Relaxed surfaces of Au (P4132)

Miller indices refer to the conventional cell with roughly a = 7.1 Å. A slab's termination, or an adsorbate's site, needn't be the most stable one. Unless it was free, the lattice is the bulk crystal's, which may come from another functional.

A (110) slab (Au60), relaxed in r2SCAN+rVV10 with the first 24 atoms held:
60
Lattice="7.0819 0 0 0 10.0154 0 0 0 28.5587" pbc="T T F"
Au 6.681 2.846 11.433
Au 2.172 4.665 11.433
Au 5.713 7.854 12.118
Au 3.14 9.673 12.118
Au 3.891 2.504 12.532
Au 4.961 5.008 12.532
Au 5.662 0.496 13.027
Au 3.19 7.016 13.027
Au 1.369 1.594 13.37
Au 0.401 5.917 13.37
Au 0.885 8.763 13.712
Au 6.197 3.188 14.279
Au 2.656 4.323 14.279
Au 4.426 8.763 14.847
Au 3.942 1.594 15.189
Au 4.91 5.917 15.189
Au 6.731 0.496 15.531
Au 2.121 7.016 15.531
Au 1.42 2.504 16.027
Au 0.351 5.008 16.027
Au 6.681 7.854 16.441
Au 2.172 9.673 16.441
Au 5.713 2.846 17.125
Au 3.14 4.665 17.125
Au 5.459 2.807 7.587
Au 3.393 4.705 7.587
Au 4.833 0.042 7.688
Au 4.019 7.47 7.688
Au 2.852 1.919 7.763
Au 6.001 5.593 7.763
Au 0.269 0.987 8.354
Au 0.885 3.756 8.381
Au 1.501 6.525 8.354
Au 6.464 8.222 8.998
Au 2.389 9.305 8.998
Au 4.426 3.756 9.996
Au 4.846 0.896 10.281
Au 4.007 6.615 10.281
Au 2.115 2.037 10.44
Au 6.738 5.474 10.44
Au 0.364 0.002 11.018
Au 1.407 7.509 11.018
Au 4.948 0.002 17.541
Au 3.905 7.509 17.541
Au 3.197 2.037 18.118
Au 5.656 5.474 18.118
Au 0.466 0.896 18.278
Au 1.305 6.615 18.278
Au 0.885 3.756 18.563
Au 5.93 8.222 19.561
Au 2.923 9.305 19.561
Au 5.042 0.987 20.204
Au 4.426 3.756 20.178
Au 3.81 6.525 20.204
Au 2.46 1.919 20.796
Au 6.393 5.593 20.796
Au 0.478 0.042 20.871
Au 1.292 7.47 20.871
Au 6.934 2.807 20.972
Au 1.918 4.705 20.972

A (310) slab (Au100), relaxed in r2SCAN+rVV10 with the first 33 atoms held:
100
Lattice="7.0819 0 0 0 22.3951 0 0 0 25.1272" pbc="T T F"
Au 4.426 5.905 10.57
Au 3.14 1.221 10.775
Au 1.42 15.455 11.066
Au 4.961 12.539 11.299
Au 6.681 4.378 11.589
Au 4.91 18.883 11.843
Au 0.885 22.089 11.794
Au 5.662 1.563 11.964
Au 6.731 7.162 11.964
Au 6.197 10.13 12.048
Au 3.942 8.297 12.149
Au 5.713 15.27 12.201
Au 0.351 17.694 12.185
Au 3.891 3.581 12.418
Au 2.172 6.006 12.403
Au 0.401 12.978 12.455
Au 2.656 11.145 12.556
Au 3.19 14.113 12.64
Au 2.121 19.712 12.64
Au 1.369 2.393 12.761
Au 4.426 21.581 12.81
Au 3.14 16.897 13.015
Au 1.42 8.736 13.305
Au 4.961 5.82 13.538
Au 6.681 20.055 13.829
Au 0.885 15.37 14.034
Au 4.91 12.164 14.082
Au 6.731 0.443 14.203
Au 5.662 17.24 14.203
Au 6.197 3.412 14.288
Au 3.942 1.579 14.388
Au 5.713 8.551 14.441
Au 0.351 10.976 14.425
Au 0.107 1.396 7.383
Au 5.186 10.034 7.648
Au 6.26 18.255 7.579
Au 4.675 0.531 7.736
Au 5.12 3.266 7.706
Au 0.071 11.87 7.694
Au 5.701 15.427 7.708
Au 6.743 21.042 7.721
Au 2.649 10.986 7.767
Au 2.157 21.985 7.776
Au 0.708 9.082 7.929
Au 1.699 19.176 7.921
Au 4.238 20.108 7.858
Au 0.547 4.103 8.019
Au 3.12 5.163 8.045
Au 3.726 17.293 7.954
Au 2.633 2.316 8.108
Au 5.664 6.011 8.071
Au 4.643 12.833 8.142
Au 3.313 7.992 8.398
Au 2.045 13.706 8.407
Au 1.165 16.376 8.369
Au 1.016 6.51 9.295
Au 5.8 8.284 9.683
Au 6.72 13.889 9.721
Au 3.913 14.982 9.944
Au 0.454 1.85 10.035
Au 5.84 17.063 10.025
Au 3.911 10.304 10.18
Au 1.195 11.558 10.231
Au 2.914 20.819 10.241
Au 5.511 21.851 10.2
Au 0.149 19.698 10.274
Au 2.127 4.082 10.402
Au 2.648 17.954 10.403
Au 1.536 8.839 10.598
Au 2.171 21.771 14.432
Au 2.058 4.265 14.54
Au 4.062 19.484 14.648
Au 2.12 13.031 14.847
Au 4.675 14.82 14.83
Au 1.411 18.069 14.86
Au 2.682 6.989 15.028
Au 3.235 10.14 15.198
Au 7.033 6.227 15.537
Au 1.331 1.933 15.938
Au 0.888 8.771 16.23
Au 6.448 13.286 16.371
Au 4.535 5.534 16.487
Au 5.778 10.526 16.649
Au 6.8 16.057 16.586
Au 5.818 1.091 16.79
Au 4.379 8.214 16.819
Au 0.694 21.617 16.845
Au 3.271 0.158 16.887
Au 3.795 2.942 16.854
Au 4.719 17.884 16.948
Au 6.546 3.761 16.986
Au 3.876 12.46 16.955
Au 5.253 20.698 16.954
Au 1.914 4.977 17.131
Au 1.334 11.41 17.069
Au 2.686 19.767 17.057
Au 0.147 18.856 17.172
Au 1.754 14.253 17.325
Au 2.207 16.96 17.307
Au 4.316 15.182 17.497

A (211) slab (Au80), relaxed in r2SCAN+rVV10 with the first 28 atoms held:
80
Lattice="10.0154 0 0 0 12.2663 0 0 0 25.5246" pbc="T T F"
Au 9.106 7.203 10.791
Au 3 3.886 11.031
Au 7.512 0.415 11.317
Au 5.692 2.555 11.317
Au 7.512 4.696 11.317
Au 1.819 8.689 11.317
Au 3 1.225 11.603
Au 9.106 10.174 11.842
Au 0.342 0.511 12.17
Au 5.008 5.313 12.19
Au 6.26 10.174 12.435
Au 4.512 7.975 12.476
Au 2.162 6.085 12.565
Au 3.414 10.733 12.632
Au 8.421 2.555 12.892
Au 9.52 5.313 13.048
Au 7.169 7.203 12.96
Au 1.252 3.114 13.09
Au 0 7.975 13.335
Au 5.35 0.511 13.355
Au 4.098 3.114 13.683
Au 8.007 12.064 13.922
Au 2.504 0.607 14.208
Au 6.827 4.6 14.208
Au 2.504 8.593 14.208
Au 0.684 10.733 14.208
Au 8.007 9.402 14.494
Au 4.098 6.085 14.733
Au 8.23 10.819 7.321
Au 0.947 11.425 7.358
Au 8.941 1.231 7.548
Au 5.526 9.979 7.6
Au 3.602 12.029 7.826
Au 6.286 0.455 7.936
Au 2.766 9.366 7.874
Au 9.773 3.816 7.971
Au 7.82 8.215 8.049
Au 1.608 1.712 8.342
Au 2.431 4.415 8.378
Au 0.511 6.532 8.356
Au 7.057 2.962 8.744
Au 7.819 5.602 8.657
Au 4.274 2.27 8.799
Au 0.241 9.162 9.06
Au 5.085 4.901 9.26
Au 3.156 6.954 9.254
Au 9.515 11.8 9.674
Au 7.123 10.16 9.863
Au 4.356 9.338 10.117
Au 6.167 7.268 10.197
Au 2.155 11.258 10.177
Au 9.391 2.29 10.286
Au 4.995 12.061 10.409
Au 0.492 4.795 10.568
Au 5.499 8.493 14.957
Au 10.003 1.227 15.116
Au 4.383 10.999 15.239
Au 7.162 2.03 15.348
Au 1.159 6.021 15.328
Au 9.363 3.95 15.408
Au 2.115 3.128 15.662
Au 4.508 1.489 15.85
Au 8.164 6.335 16.271
Au 0.078 8.388 16.264
Au 5.248 4.126 16.465
Au 9.282 11.019 16.726
Au 2.05 10.327 16.781
Au 2.811 7.686 16.867
Au 7.439 8.873 17.147
Au 5.518 6.756 17.169
Au 6.616 11.576 17.183
Au 2.812 5.074 17.475
Au 1.278 0.567 17.588
Au 4.765 9.472 17.554
Au 8.609 1.26 17.698
Au 7.774 3.922 17.65
Au 0.518 3.309 17.925
Au 3.933 12.058 17.976
Au 5.954 1.863 18.167
Au 3.222 2.47 18.204

A (110) slab (Au60), relaxed in r2SCAN+rVV10 with the first 24 atoms held:
60
Lattice="7.0819 0 0 0 10.0154 0 0 0 29.2431" pbc="T T F"
Au 0.885 8.763 11.55
Au 6.197 3.188 12.118
Au 2.656 4.323 12.118
Au 4.426 8.763 12.685
Au 3.942 1.594 13.027
Au 4.91 5.917 13.027
Au 6.731 0.496 13.37
Au 2.121 7.016 13.37
Au 1.42 2.504 13.865
Au 0.351 5.008 13.865
Au 6.681 7.854 14.279
Au 2.172 9.673 14.279
Au 5.713 2.846 14.964
Au 3.14 4.665 14.964
Au 4.961 0 15.378
Au 3.891 7.512 15.378
Au 3.19 2.008 15.873
Au 5.662 5.503 15.873
Au 0.401 0.91 16.216
Au 1.369 6.602 16.216
Au 0.885 3.756 16.558
Au 6.197 8.196 17.125
Au 2.656 9.331 17.125
Au 4.426 3.756 17.693
Au 3.354 9.319 7.834
Au 4.692 3.897 7.927
Au 2.702 2.077 7.996
Au 5.327 1.174 8.053
Au 4.017 6.616 8.168
Au 6.69 5.728 8.333
Au 5.949 8.469 8.345
Au 0.18 3.021 8.573
Au 0.834 0.284 8.763
Au 1.45 7.598 8.809
Au 2.2 4.749 9.166
Au 4.025 2.513 10.428
Au 5.019 5.073 10.456
Au 3.162 9.901 10.554
Au 5.899 0.392 10.746
Au 3.201 7.071 10.86
Au 1.306 1.938 11.076
Au 0.444 5.949 11.176
Au 3.985 6.57 18.067
Au 4.847 0.566 18.167
Au 6.742 5.448 18.383
Au 2.358 2.112 18.497
Au 6.703 2.618 18.689
Au 1.478 7.446 18.787
Au 0.484 10.007 18.815
Au 5.741 7.77 20.077
Au 4.991 4.921 20.434
Au 4.375 2.22 20.48
Au 3.721 9.498 20.67
Au 2.408 4.051 20.898
Au 3.149 6.791 20.91
Au 0.476 5.903 21.075
Au 6.243 0.427 21.247
Au 1.786 1.33 21.19
Au 1.151 8.622 21.316
Au 6.895 3.2 21.41

A (110) slab (Au80), relaxed in r2SCAN+rVV10 with the first 24 atoms held:
80
Lattice="7.0819 0 0 0 10.0154 0 0 0 34.2508" pbc="T T F"
Au 6.681 7.854 14.279
Au 2.172 9.673 14.279
Au 5.713 2.846 14.964
Au 3.14 4.665 14.964
Au 4.961 0 15.378
Au 3.891 7.512 15.378
Au 3.19 2.008 15.873
Au 5.662 5.503 15.873
Au 0.401 0.91 16.216
Au 1.369 6.602 16.216
Au 0.885 3.756 16.558
Au 6.197 8.196 17.125
Au 2.656 9.331 17.125
Au 4.426 3.756 17.693
Au 4.91 0.91 18.035
Au 3.942 6.602 18.035
Au 2.121 2.008 18.377
Au 6.731 5.503 18.377
Au 0.351 0 18.873
Au 1.42 7.512 18.873
Au 6.681 2.846 19.287
Au 2.172 4.665 19.287
Au 5.713 7.854 19.971
Au 3.14 9.673 19.971
Au 4.401 3.668 7.912
Au 2.426 1.803 8.022
Au 3.711 6.411 8.043
Au 5.043 0.93 8.128
Au 3.055 9.135 8.237
Au 6.981 2.787 8.338
Au 6.389 5.501 8.295
Au 5.633 8.229 8.874
Au 0.56 0.075 8.975
Au 1.925 4.5 9.016
Au 1.194 7.284 9.019
Au 4.561 5.128 10.371
Au 3.627 2.419 10.458
Au 3.433 7.652 10.627
Au 5.643 0.622 10.838
Au 0.874 2.439 11.006
Au 0.227 5.483 11.074
Au 2.191 0.019 11.392
Au 7.046 8.243 11.442
Au 5.738 3.438 12.23
Au 2.626 4.431 12.182
Au 4.513 8.848 12.771
Au 4.846 6.039 12.997
Au 2.12 7.162 13.014
Au 3.899 1.597 13.094
Au 6.795 0.513 13.296
Au 1.346 2.574 13.863
Au 0.402 5.153 13.864
Au 3.943 2.359 20.386
Au 4.887 4.937 20.388
Au 3.254 6.999 20.955
Au 5.661 0.35 21.237
Au 0.358 5.915 21.157
Au 1.305 1.473 21.253
Au 0.972 8.678 21.48
Au 2.197 4.074 22.021
Au 6.166 3.081 22.069
Au 3.505 9.284 22.809
Au 5.732 7.492 22.859
Au 3.768 2.028 23.177
Au 4.415 5.073 23.245
Au 2.102 6.89 23.413
Au 6.974 9.875 23.624
Au 0.086 5.092 23.792
Au 1.02 2.383 23.879
Au 4.735 0.228 25.231
Au 5.466 3.011 25.234
Au 4.101 7.437 25.275
Au 2.092 9.298 25.377
Au 3.44 4.725 25.913
Au 2.848 2.011 25.956
Au 6.596 8.392 26.014
Au 1.502 6.582 26.123
Au 0.17 1.1 26.207
Au 5.967 5.709 26.228
Au 0.86 3.844 26.339

A (221) slab (Au100), relaxed in r2SCAN+rVV10 with the first 41 atoms held:
100
Lattice="10.0154 0 0 5.0077 15.0231 0 0 0 27.416" pbc="T T F"
Au 5.692 7.929 11.347
Au 9.52 4.677 11.526
Au 5.35 0.76 11.831
Au 14.113 12.784 12.099
Au 5.008 5.173 12.227
Au 3 7.007 12.349
Au 2.162 4.326 12.366
Au 8.421 13.696 12.421
Au 2.504 1.33 12.472
Au 11.267 9.409 12.473
Au 6.827 11.267 12.528
Au 7.512 6.181 12.583
Au 8.421 8.839 12.634
Au 11.267 13.126 12.583
Au 8.007 0.504 12.706
Au 7.169 3.185 12.689
Au 10.015 2.339 12.829
Au 4.098 9.751 12.957
Au 10.358 6.752 13.224
Au 4.512 2.834 13.53
Au 5.692 14.606 13.708
Au 9.52 11.354 13.886
Au 5.35 7.436 14.192
Au 9.106 4.437 14.459
Au 5.008 11.85 14.587
Au 12.177 11.003 14.727
Au 13.015 13.684 14.71
Au 6.26 1.063 14.833
Au 3.414 5.35 14.782
Au 12.519 8.007 14.833
Au 1.819 2.921 14.888
Au 6.26 4.78 14.943
Au 7.512 12.858 14.944
Au 3.414 0.492 14.995
Au 7.169 9.862 15.05
Au 8.007 7.181 15.067
Au 10.015 9.016 15.189
Au 9.106 1.405 15.317
Au 10.358 13.429 15.585
Au 4.512 9.511 15.89
Au 10.7 6.26 16.069
Au 8.46 0.265 7.662
Au 3.06 1.676 7.697
Au 10.336 2.294 7.69
Au 8.79 13.924 7.716
Au 5.725 0.901 7.865
Au 7.604 2.932 7.872
Au 11.623 13.186 7.944
Au 6.109 14.652 7.999
Au 5 3.618 8.216
Au 2.299 4.291 8.392
Au 9.54 11.334 8.465
Au 9.524 4.738 8.742
Au 6.921 12.161 9.001
Au 14.251 12.878 9.04
Au 4.16 5.955 9.68
Au 10.447 9.027 9.709
Au 7.541 9.557 9.854
Au 6.822 4.843 9.958
Au 11.395 6.404 10.019
Au 2.934 0.223 10.064
Au 8.594 7.036 10.121
Au 3.153 8.62 10.125
Au 10.058 13.529 10.156
Au 12.494 14.733 10.191
Au 1.244 2.604 10.287
Au 12.204 11.284 10.257
Au 8.418 2.307 10.395
Au 5.042 10.626 10.434
Au 4.089 2.992 10.684
Au 5.271 15.016 10.884
Au 9.349 11.133 11.23
Au 4.492 2.706 16.314
Au 5.483 14.229 16.442
Au 9.093 11.234 16.724
Au 10.008 3.506 17.006
Au 13.418 12.091 16.956
Au 6.247 11.534 17.114
Au 12.22 14.855 17.143
Au 7.203 2.727 17.242
Au 8.079 5.403 17.206
Au 3.556 6.947 17.235
Au 2.547 4.41 17.299
Au 6.278 7.584 17.324
Au 8.266 14.07 17.411
Au 11.753 8.995 17.492
Au 2.103 1.599 17.583
Au 5.373 4.933 17.598
Au 9.052 8.018 17.679
Au 9.381 1.13 18.229
Au 5.006 0.921 18.281
Au 4.389 9.197 18.654
Au 10.626 13.086 18.696
Au 7.16 9.622 18.963
Au 9.901 10.259 19.117
Au 6.12 14.253 19.167
Au 12.484 11.054 19.308
Au 13.418 13.683 19.293
Au 7.991 12.224 19.424
Au 5.229 11.628 19.669

A (210) slab (Au80), relaxed in r2SCAN+rVV10 with the first 29 atoms held:
80
Lattice="7.0819 0 0 0 15.8357 0 0 0 26.6949" pbc="T T F"
Au 4.961 13.617 11.234
Au 0.351 3.01 11.382
Au 2.121 5.072 11.547
Au 4.426 6.947 11.451
Au 5.713 0.612 11.741
Au 3.14 2.338 12.316
Au 6.197 11.338 12.316
Au 0.401 14.215 12.316
Au 3.19 15.365 12.339
Au 6.681 5.579 12.675
Au 6.731 8.388 12.653
Au 3.942 9.538 12.675
Au 2.656 12.415 12.675
Au 2.172 7.306 13.251
Au 5.662 2.846 13.444
Au 0.885 0.971 13.541
Au 3.891 4.907 13.609
Au 1.42 10.136 13.758
Au 4.91 13.64 14.042
Au 1.369 3.779 14.116
Au 4.961 7.283 14.401
Au 0.351 12.512 14.55
Au 4.426 0.612 14.618
Au 2.121 14.574 14.714
Au 5.713 10.114 14.908
Au 6.197 5.004 15.483
Au 0.401 7.881 15.483
Au 3.19 9.031 15.506
Au 3.14 11.84 15.483
Au 0.357 13.629 7.414
Au 7.044 10.738 7.605
Au 2.876 14.675 7.594
Au 5.374 15.635 7.56
Au 0.829 0.736 7.714
Au 4.515 9.927 7.893
Au 6.667 7.978 7.976
Au 2.409 11.818 7.974
Au 3.395 1.602 8.057
Au 1.733 6.093 8.201
Au 4.94 12.832 8.199
Au 3.813 4.311 8.431
Au 2.067 8.964 8.384
Au 4.182 7.15 8.651
Au 1.293 3.367 8.752
Au 6.308 5.291 8.914
Au 5.842 2.274 9.056
Au 6.845 15.012 9.762
Au 0.091 12.155 9.943
Au 2.379 13.789 10.171
Au 1.896 0.904 10.336
Au 5.748 9.276 10.288
Au 3.808 11.24 10.38
Au 0.783 7.211 10.492
Au 4.822 4.119 10.982
Au 1.493 9.925 11.003
Au 3.806 3.266 15.836
Au 2.589 6.115 15.75
Au 6.716 15.06 15.799
Au 6.443 1.979 15.91
Au 2.048 1.084 16.17
Au 0.868 10.524 16.511
Au 5.621 12.434 16.569
Au 4.055 14.761 16.767
Au 1.16 3.773 17
Au 5.185 7.181 17.285
Au 1.612 13.147 17.405
Au 0.614 6.263 17.844
Au 4.7 9.991 17.8
Au 5.563 3.501 18.101
Au 3.38 5.201 18.202
Au 2.723 8.013 18.197
Au 0.344 1.408 18.508
Au 2.981 2.436 18.546
Au 0.075 8.866 18.546
Au 6.647 14.44 18.674
Au 4.084 12.834 18.826
Au 2.317 15.41 18.828
Au 4.879 0.611 18.867
Au 2.268 10.719 18.88
Au 6.712 11.632 18.973

A (210) slab (Au80), relaxed in r2SCAN+rVV10 with the first 28 atoms held:
80
Lattice="7.0819 0 0 0 15.8357 0 0 0 26.9625" pbc="T T F"
Au 3.14 2.338 11.718
Au 6.197 11.338 11.718
Au 0.401 14.215 11.718
Au 3.19 15.365 11.741
Au 6.681 5.579 12.077
Au 6.731 8.388 12.054
Au 3.942 9.538 12.077
Au 2.656 12.415 12.077
Au 2.172 7.306 12.653
Au 5.662 2.846 12.846
Au 0.885 0.971 12.943
Au 3.891 4.907 13.011
Au 1.42 10.136 13.16
Au 4.91 13.64 13.444
Au 1.369 3.779 13.518
Au 4.961 7.283 13.803
Au 4.426 0.612 14.02
Au 0.351 12.512 13.952
Au 2.121 14.574 14.116
Au 5.713 10.114 14.31
Au 6.197 5.004 14.885
Au 0.401 7.881 14.885
Au 3.19 9.031 14.908
Au 3.14 11.84 14.885
Au 6.731 2.054 15.222
Au 3.942 3.204 15.244
Au 2.656 6.081 15.244
Au 6.681 15.081 15.244
Au 5.024 10.652 7.448
Au 2.426 11.537 7.595
Au 4.795 4.137 7.651
Au 0.499 9.658 7.785
Au 4.392 13.414 7.95
Au 7.008 12.439 8.044
Au 2.768 5.893 8.21
Au 5.384 6.767 8.285
Au 3.135 8.688 8.434
Au 0.262 4.699 8.605
Au 6.092 1.993 8.73
Au 6.492 15.04 8.659
Au 2.63 2.955 8.908
Au 3.906 0.275 8.951
Au 1.991 13.823 9.323
Au 0.789 7.362 9.464
Au 5.653 9.153 9.694
Au 1.349 0.643 9.89
Au 3.839 11.262 9.932
Au 4.905 4.147 10.389
Au 1.391 10.02 10.413
Au 5.035 13.623 10.661
Au 2.135 5.222 10.846
Au 0.478 3.035 10.878
Au 4.371 6.945 10.912
Au 5.733 0.582 11.224
Au 2.192 1.002 15.739
Au 0.83 10.475 16.05
Au 5.676 12.198 16.116
Au 4.019 14.384 16.084
Au 1.494 3.796 16.302
Au 4.932 7.399 16.549
Au 1.364 13.272 16.573
Au 0.298 6.157 17.031
Au 4.89 0.941 17.073
Au 2.112 8.266 17.268
Au 4.33 10.057 17.498
Au 5.532 3.596 17.64
Au 0.365 1.309 18.011
Au 6.171 14.464 18.055
Au 2.551 15.426 18.232
Au 2.951 2.379 18.304
Au 3.803 12.721 18.358
Au 6.676 8.732 18.529
Au 1.843 10.652 18.678
Au 6.309 11.527 18.752
Au 3.467 4.981 18.918
Au 0.851 4.005 19.013
Au 4.04 7.761 19.177
Au 1.254 13.283 19.312
Au 5.967 5.882 19.367
Au 1.483 6.768 19.514
